AgZn2GaTe4 (I-42m)

The starting structure is a guess, made by putting other elements into a structure that a learned potential had relaxed, and scaling its cell.

How was it computed?
We optimised the atoms and lattice with plane-wave r2SCAN in our DFT code, keeping the symmetry. We then ran PBEsol+SOC (VASP) on the result. For comparison we relaxed it with the hybrid HSE06 (our DFT code) and PBEsol (our DFT code).

Computing times, on virtual CPUs of a shared AMD EPYC server
Method | k-points | One run
r2SCAN (our DFT code) | 8×8×8 | 4.3 min on 1 CPU
PBEsol (our DFT code) | 8×8×8 | 2.1 min on 1 CPU
PBEsol+SOC (VASP) | 8×8×8 | not given
r2SCAN (our DFT code, second run) | 8×8×8 | 2 min on 1 CPU
r2SCAN0 (our DFT code) | 3×3×3 | 1.9 min on 2 CPUs
HSE06 (our DFT code) | 3×3×3 | 97 s on 2 CPUs
One run is the wall time to compute the 8-atom cell from scratch, at fixed geometry with those k-points, plus any analysis of its bands, orbitals and charges, which differs between methods. Semilocal runs correct the energies, forces and stresses of r2SCAN0 (our DFT code) and HSE06 (our DFT code) for a coarse k-mesh, and a single run's time leaves them out.

The HSE06 k-mesh is coarse, which can put its gap about 0.05 eV off.

Where are the atoms?
Tetragonal, I-42m (No. 121), with a = 6.232 Å, c = 12.192 Å
Zn 4d (0, 1/2, 1/4)
Ga 2b (0, 0, 1/2)
Ag 2a (0, 0, 0)
Te 8i (0.259, 0.259, 0.1282)

Zn has 4 Te at 2.66 Å; Ga has 4 Te at 2.64 Å; Ag has 4 Te at 2.77 Å.

What does the calculation predict?
Property | Method and value
Band gap (eV) | r2SCAN gives 1.21, HSE06 gives 1.62, PBEsol gives 0.73, PBEsol+SOC gives 0.41
Formation energy (eV/atom) | r2SCAN gives −0.448, HSE06 gives −0.506, PBEsol gives −0.310
Volume per atom (Å³) | r2SCAN gives 29.60, HSE06 gives 29.92, PBEsol gives 28.84
Harmonic-mean electron mass (m_e) | HSE06 gives 0.107
Harmonic-mean hole mass (m_e) | HSE06 gives 0.28
Highest TO phonon at Γ (cm⁻¹) | r2SCAN gives 205, PBEsol gives 205

In r2SCAN the gap is direct; the valence edge is mainly Te p; the conduction edge is mainly Zn s and Te s. r2SCAN0 typically makes a semiconductor's gap 0.7 eV too wide. The hybrid r2SCAN0 in our DFT code disagrees on the band gap, giving 2.64 eV.

What is known of its stability?
At 0 K, r2SCAN finds no imaginary vibration at the zone centre.